Relaxed structures: Fm-3m NiSi2(110) on Ama2 Sr2GeSe4(100)

4 cells of NiSi2(110) on 2 of Sr2GeSe4(100), with [1-10] along [001]; the film is strained by −1.8% and −2.1% in the plane and +1.8% along its normal. The learned potential PET-MAD placed the film on the substrate, for up to three pairs of terminations. DFT then relaxed up to 6 Å on each side of the interface, with the rest of the substrate held and the rest of the film rigid, and the same atoms of each slab alone.

The interface (8 Ge, 28 Ni, 32 Se, 56 Si and 16 Sr atoms), relaxed in r2SCAN+rVV10:
140
Lattice="4.2842 6.0814 0 -8.6325 6.0814 0 0 0 48" pbc="T T F"
Sr -8.513 6.021 7.273
Se 1.458 6.851 7.511
Se -5.486 6.53 7.589
Se -2.142 7.583 9.067
Se -2.486 4.255 9.291
Ge -4.462 7.771 9.326
Ge -2.149 1.953 9.441
Se -4.857 10.132 9.406
Se 0.225 1.731 9.518
Sr 0.637 4.69 9.575
Sr -5.51 4.27 9.8
Se -5.17 6.9 11.415
Se 1.234 7.047 11.415
Sr -2.142 6.195 11.886
Sr -4.351 12.145 11.965
Se -0.351 3.495 12.59
Se -2.526 9.577 12.59
Sr -2.434 2.212 14.539
Ge -6.107 4.638 14.539
Ge 0.352 4.638 14.539
Se -3.778 5.083 14.539
Se 2.68 5.083 14.539
Se -7.174 6.765 14.539
Se -0.715 6.765 14.539
Sr -4.608 8.293 14.539
Se -0.351 3.495 16.487
Se -2.526 9.577 16.487
Sr 0.001 0.002 17.112
Sr -2.173 6.083 17.112
Se -5.223 6.927 17.738
Se 1.236 6.927 17.738
Se 0.153 1.604 19.686
Ge -2.209 1.893 19.686
Se -2.574 4.235 19.686
Sr -5.73 4.534 19.686
Sr 0.728 4.534 19.686
Se -2.021 7.685 19.686
Ge -4.383 7.974 19.686
Se -4.748 10.316 19.686
Se -5.223 6.927 21.634
Se 1.236 6.927 21.634
Sr -2.134 6.112 22.258
Sr -8.529 6.152 22.342
Se -0.235 3.513 22.8
Se -2.66 9.565 22.81
Se -3.914 4.852 24.512
Sr -4.903 8.374 24.53
Sr -2.358 2.105 24.581
Ge -6.249 4.531 24.824
Ge 0.429 4.702 24.757
Se -0.679 6.803 24.832
Se 2.711 5.167 24.952
Se -7.228 6.62 25.178
Se -0.407 3.382 26.591
Se -2.639 9.205 26.649
Sr -2.451 5.688 26.917
Ni -0.393 3.983 29.033
Ni -2.595 10.039 29.049
Si -0.317 1.595 29.139
Si 1.867 4.701 29.123
Si -6.932 6.326 29.074
Si -4.836 9.313 29.125
Si -2.64 3.216 29.16
Si -4.65 4.691 29.151
Si -0.422 6.349 29.206
Ni -4.7 7.001 29.232
Ni 1.771 7.008 29.256
Si -2.515 7.724 29.264
Si 0.655 3.224 30.949
Si -1.442 4.702 30.97
Si -1.523 9.319 30.988
Si -3.629 10.792 30.957
Si 2.818 6.244 31.088
Si -3.658 6.253 31.097
Si -5.773 7.744 31.07
Si 0.697 7.751 31.096
Ni -3.627 3.962 31.184
Ni -7.935 7.002 31.187
Ni -1.473 7.003 31.223
Ni -5.804 10.036 31.192
Si -0.369 1.671 33.029
Si -2.558 3.212 33.035
Ni -0.397 3.961 32.972
Si -4.69 4.712 33.037
Si 1.768 4.709 33.033
Si -6.879 6.255 33.032
Ni -4.714 7 33.047
Ni 1.75 7.002 33.046
Si -2.553 7.756 33.048
Si -4.737 9.291 33.029
Ni -2.572 10.047 32.975
Si -0.411 6.247 33.053
Si 0.662 3.215 34.95
Ni -3.627 3.96 34.95
Si -1.457 4.708 34.951
Si -3.654 6.255 34.95
Si 2.804 6.255 34.95
Ni -7.943 7.001 34.95
Ni -1.485 7.001 34.95
Si -5.773 7.748 34.951
Si 0.685 7.748 34.951
Si -1.512 9.296 34.95
Ni -5.801 10.042 34.95
Si -3.631 10.789 34.951
Si -0.381 1.676 36.855
Si -2.552 3.205 36.855
Ni -0.397 3.961 36.857
Si -4.697 4.717 36.855
Si 1.761 4.717 36.855
Si -6.868 6.246 36.855
Si -0.41 6.246 36.855
Ni -4.713 7.002 36.857
Ni 1.745 7.002 36.857
Si -2.555 7.758 36.855
Si -4.726 9.287 36.855
Ni -2.571 10.042 36.857
Ni -3.626 3.962 38.681
Ni -7.942 7.003 38.681
Ni -1.483 7.003 38.681
Ni -5.8 10.043 38.681
Si 0.67 3.212 38.832
Si -1.461 4.714 38.834
Si -3.646 6.253 38.832
Si 2.812 6.253 38.832
Si -5.777 7.755 38.834
Si 0.681 7.755 38.834
Si -1.504 9.294 38.832
Si -3.635 10.795 38.834
Ni -0.391 3.968 40.651
Ni -4.708 7.009 40.651
Ni 1.751 7.009 40.651
Ni -2.566 10.05 40.651
Si -0.308 1.633 40.757
Si -2.618 3.262 40.76
Si -4.625 4.674 40.757
Si 1.834 4.674 40.757
Si -6.935 6.303 40.76
Si -0.476 6.303 40.76
Si -2.483 7.715 40.757
Si -4.793 9.343 40.76

The strained slab of Fm-3m NiSi2(110) alone (28 Ni and 56 Si atoms), relaxed in r2SCAN+rVV10:
84
Lattice="4.2842 6.0814 0 -8.6325 6.0814 0 0 0 25.6" pbc="T T F"
Si -0.325 1.631 6.993
Si -2.634 3.258 6.993
Si -4.641 4.672 6.993
Si 1.817 4.672 6.994
Si -6.95 6.299 6.993
Si -0.492 6.299 6.993
Si -2.499 7.713 6.994
Si -4.808 9.34 6.993
Ni -0.408 3.965 7.07
Ni -4.724 7.006 7.07
Ni 1.734 7.006 7.069
Ni -2.582 10.047 7.07
Si 0.655 3.215 8.899
Si -1.472 4.714 8.899
Si -3.661 6.255 8.899
Si 2.797 6.256 8.899
Si -5.788 7.755 8.899
Si 0.67 7.755 8.899
Si -1.519 9.296 8.899
Si -3.646 10.795 8.899
Ni -3.638 3.964 9.045
Ni -7.954 7.005 9.045
Ni -1.496 7.005 9.045
Ni -5.812 10.046 9.045
Si -0.39 1.675 10.887
Si -2.57 3.211 10.887
Ni -0.409 3.964 10.87
Si -4.706 4.716 10.887
Si 1.752 4.716 10.887
Si -6.886 6.252 10.887
Si -0.428 6.252 10.887
Ni -4.725 7.004 10.87
Ni 1.733 7.004 10.87
Si -2.564 7.756 10.887
Si -4.744 9.292 10.887
Ni -2.583 10.045 10.87
Si 0.65 3.216 12.802
Ni -3.639 3.962 12.802
Si -1.469 4.709 12.802
Si -3.666 6.257 12.802
Si 2.792 6.257 12.802
Ni -7.955 7.003 12.802
Ni -1.497 7.003 12.802
Si -5.785 7.75 12.802
Si 0.673 7.75 12.802
Si -1.524 9.298 12.802
Ni -5.813 10.043 12.802
Si -3.643 10.791 12.802
Si -0.393 1.678 14.707
Si -2.564 3.207 14.706
Ni -0.409 3.963 14.708
Si -4.709 4.719 14.707
Si 1.749 4.719 14.707
Si -6.881 6.248 14.706
Si -0.422 6.248 14.706
Ni -4.725 7.003 14.708
Ni 1.733 7.003 14.708
Si -2.567 7.759 14.707
Si -4.738 9.288 14.706
Ni -2.583 10.044 14.708
Ni -3.638 3.963 16.532
Ni -7.954 7.004 16.532
Ni -1.496 7.004 16.532
Ni -5.812 10.045 16.532
Si 0.658 3.214 16.683
Si -1.473 4.716 16.686
Si -3.658 6.255 16.683
Si 2.8 6.255 16.683
Si -5.789 7.756 16.686
Si 0.669 7.756 16.686
Si -1.516 9.296 16.683
Si -3.647 10.797 16.686
Ni -0.403 3.97 18.502
Ni -4.72 7.011 18.502
Ni 1.739 7.011 18.502
Ni -2.578 10.051 18.502
Si -0.321 1.635 18.608
Si -2.631 3.264 18.611
Si -4.637 4.676 18.608
Si 1.821 4.676 18.608
Si -6.947 6.304 18.611
Si -0.488 6.304 18.611
Si -2.495 7.717 18.608
Si -4.805 9.345 18.611
